Relaxed surfaces of RuPt3 (R-3m)

Miller indices refer to the conventional cell with roughly a = 2.7 Å, c = 54.0 Å. A slab's termination, or an adsorbate's site, needn't be the most stable one. Unless it was free, the lattice is the bulk crystal's, which may come from another functional.

A (0001) slab (6 Pt and 2 Ru atoms), relaxed in RPBE:
8
Lattice="2.7922 0 0 -1.3961 2.4181 0 0 0 30.3233" pbc="T T F"
Pt 0 0 7.215
Pt 1.396 0.806 9.589
Ru 0 1.612 11.758
Pt 0 0 13.962
Pt 1.396 0.806 16.361
Ru 0 1.612 18.565
Pt 0 0 20.734
Pt 1.396 0.806 23.108

A (0001) slab with CO added as an adsorbate (1 C, 1 O, 24 Pt and 8 Ru atoms), relaxed in RPBE with the first 24 atoms held:
34
Lattice="5.5843 0 0 -2.7922 4.8362 0 0 0 30.3233" pbc="T T F"
Pt 0 0 5.965
Pt 2.792 0 5.965
Pt -1.396 2.418 5.965
Pt 1.396 2.418 5.965
Pt 1.396 0.806 8.339
Pt 4.188 0.806 8.339
Pt 0 3.224 8.339
Pt 2.792 3.224 8.339
Ru 0 1.612 10.508
Ru 2.792 1.612 10.508
Ru -1.396 4.03 10.508
Ru 1.396 4.03 10.508
Pt 0 0 12.712
Pt 2.792 0 12.712
Pt -1.396 2.418 12.712
Pt 1.396 2.418 12.712
Pt 1.396 0.806 15.111
Pt 4.188 0.806 15.111
Pt 0 3.224 15.111
Pt 2.792 3.224 15.111
Ru 0 1.612 17.315
Ru 2.792 1.612 17.315
Ru -1.396 4.03 17.315
Ru 1.396 4.03 17.315
Pt 0.003 0.001 19.497
Pt 2.796 0.003 19.507
Pt -1.395 2.417 19.507
Pt 1.403 2.417 19.507
Pt 0.01 3.222 21.829
Pt 1.425 0.815 21.984
Pt 4.182 0.814 21.982
Pt 2.802 3.203 21.983
C -2.779 4.833 23.328
O -2.782 4.834 24.517

A (0001) slab with CO added as an adsorbate (1 C, 1 O, 24 Pt and 8 Ru atoms), relaxed in RPBE with the first 24 atoms held:
34
Lattice="5.5843 0 0 -2.7922 4.8362 0 0 0 30.3233" pbc="T T F"
Pt 0 0 5.965
Pt 2.792 0 5.965
Pt -1.396 2.418 5.965
Pt 1.396 2.418 5.965
Pt 1.396 0.806 8.339
Pt 4.188 0.806 8.339
Pt 0 3.224 8.339
Pt 2.792 3.224 8.339
Ru 0 1.612 10.508
Ru 2.792 1.612 10.508
Ru -1.396 4.03 10.508
Ru 1.396 4.03 10.508
Pt 0 0 12.712
Pt 2.792 0 12.712
Pt -1.396 2.418 12.712
Pt 1.396 2.418 12.712
Pt 1.396 0.806 15.111
Pt 4.188 0.806 15.111
Pt 0 3.224 15.111
Pt 2.792 3.224 15.111
Ru 0 1.612 17.315
Ru 2.792 1.612 17.315
Ru -1.396 4.03 17.315
Ru 1.396 4.03 17.315
Pt 0 0.003 19.496
Pt 2.792 0.003 19.532
Pt -1.395 2.42 19.495
Pt 1.395 2.42 19.495
Pt 2.792 3.225 21.836
Pt 1.413 0.797 21.985
Pt 4.172 0.797 21.985
Pt 0 3.245 21.984
C 0 1.612 23.345
O 0 1.613 24.534

A (0001) slab with CO added as an adsorbate (1 C, 1 O, 24 Pt and 8 Ru atoms), relaxed in RPBE with the first 24 atoms held:
34
Lattice="5.5843 0 0 -2.7922 4.8362 0 0 0 30.3233" pbc="T T F"
Pt 0 0 5.965
Pt 2.792 0 5.965
Pt -1.396 2.418 5.965
Pt 1.396 2.418 5.965
Pt 1.396 0.806 8.339
Pt 4.188 0.806 8.339
Pt 0 3.224 8.339
Pt 2.792 3.224 8.339
Ru 0 1.612 10.508
Ru 2.792 1.612 10.508
Ru -1.396 4.03 10.508
Ru 1.396 4.03 10.508
Pt 0 0 12.712
Pt 2.792 0 12.712
Pt -1.396 2.418 12.712
Pt 1.396 2.418 12.712
Pt 1.396 0.806 15.111
Pt 4.188 0.806 15.111
Pt 0 3.224 15.111
Pt 2.792 3.224 15.111
Ru 0 1.612 17.315
Ru 2.792 1.612 17.315
Ru -1.396 4.03 17.315
Ru 1.396 4.03 17.315
Pt 2.793 0.001 19.491
Pt 1.378 2.408 19.535
Pt 4.186 2.42 19.494
Pt 2.792 4.834 19.494
Pt 4.221 0.825 21.848
Pt 2.759 3.205 21.842
Pt 1.394 0.809 22.028
Pt 0.002 3.221 22.028
C -0.764 4.395 23.497
O -0.787 4.382 24.675

A (0001) slab with CO added as an adsorbate (1 C, 1 O, 24 Pt and 8 Ru atoms), relaxed in RPBE with the first 24 atoms held:
34
Lattice="5.5843 0 0 -2.7922 4.8362 0 0 0 30.3233" pbc="T T F"
Pt 0 0 5.965
Pt 2.792 0 5.965
Pt -1.396 2.418 5.965
Pt 1.396 2.418 5.965
Pt 1.396 0.806 8.339
Pt 4.188 0.806 8.339
Pt 0 3.224 8.339
Pt 2.792 3.224 8.339
Ru 0 1.612 10.508
Ru 2.792 1.612 10.508
Ru -1.396 4.03 10.508
Ru 1.396 4.03 10.508
Pt 0 0 12.712
Pt 2.792 0 12.712
Pt -1.396 2.418 12.712
Pt 1.396 2.418 12.712
Pt 1.396 0.806 15.111
Pt 4.188 0.806 15.111
Pt 0 3.224 15.111
Pt 2.792 3.224 15.111
Ru 0 1.612 17.315
Ru 2.792 1.612 17.315
Ru -1.396 4.03 17.315
Ru 1.396 4.03 17.315
Pt 0.012 0.007 19.503
Pt 2.781 0.007 19.504
Pt -1.395 2.419 19.483
Pt 1.397 2.406 19.503
Pt 4.189 0.809 21.841
Pt -0.001 3.223 21.841
Pt 2.795 3.223 21.841
Pt 1.397 0.806 22.061
C 1.396 0.802 23.925
O 1.395 0.802 25.08
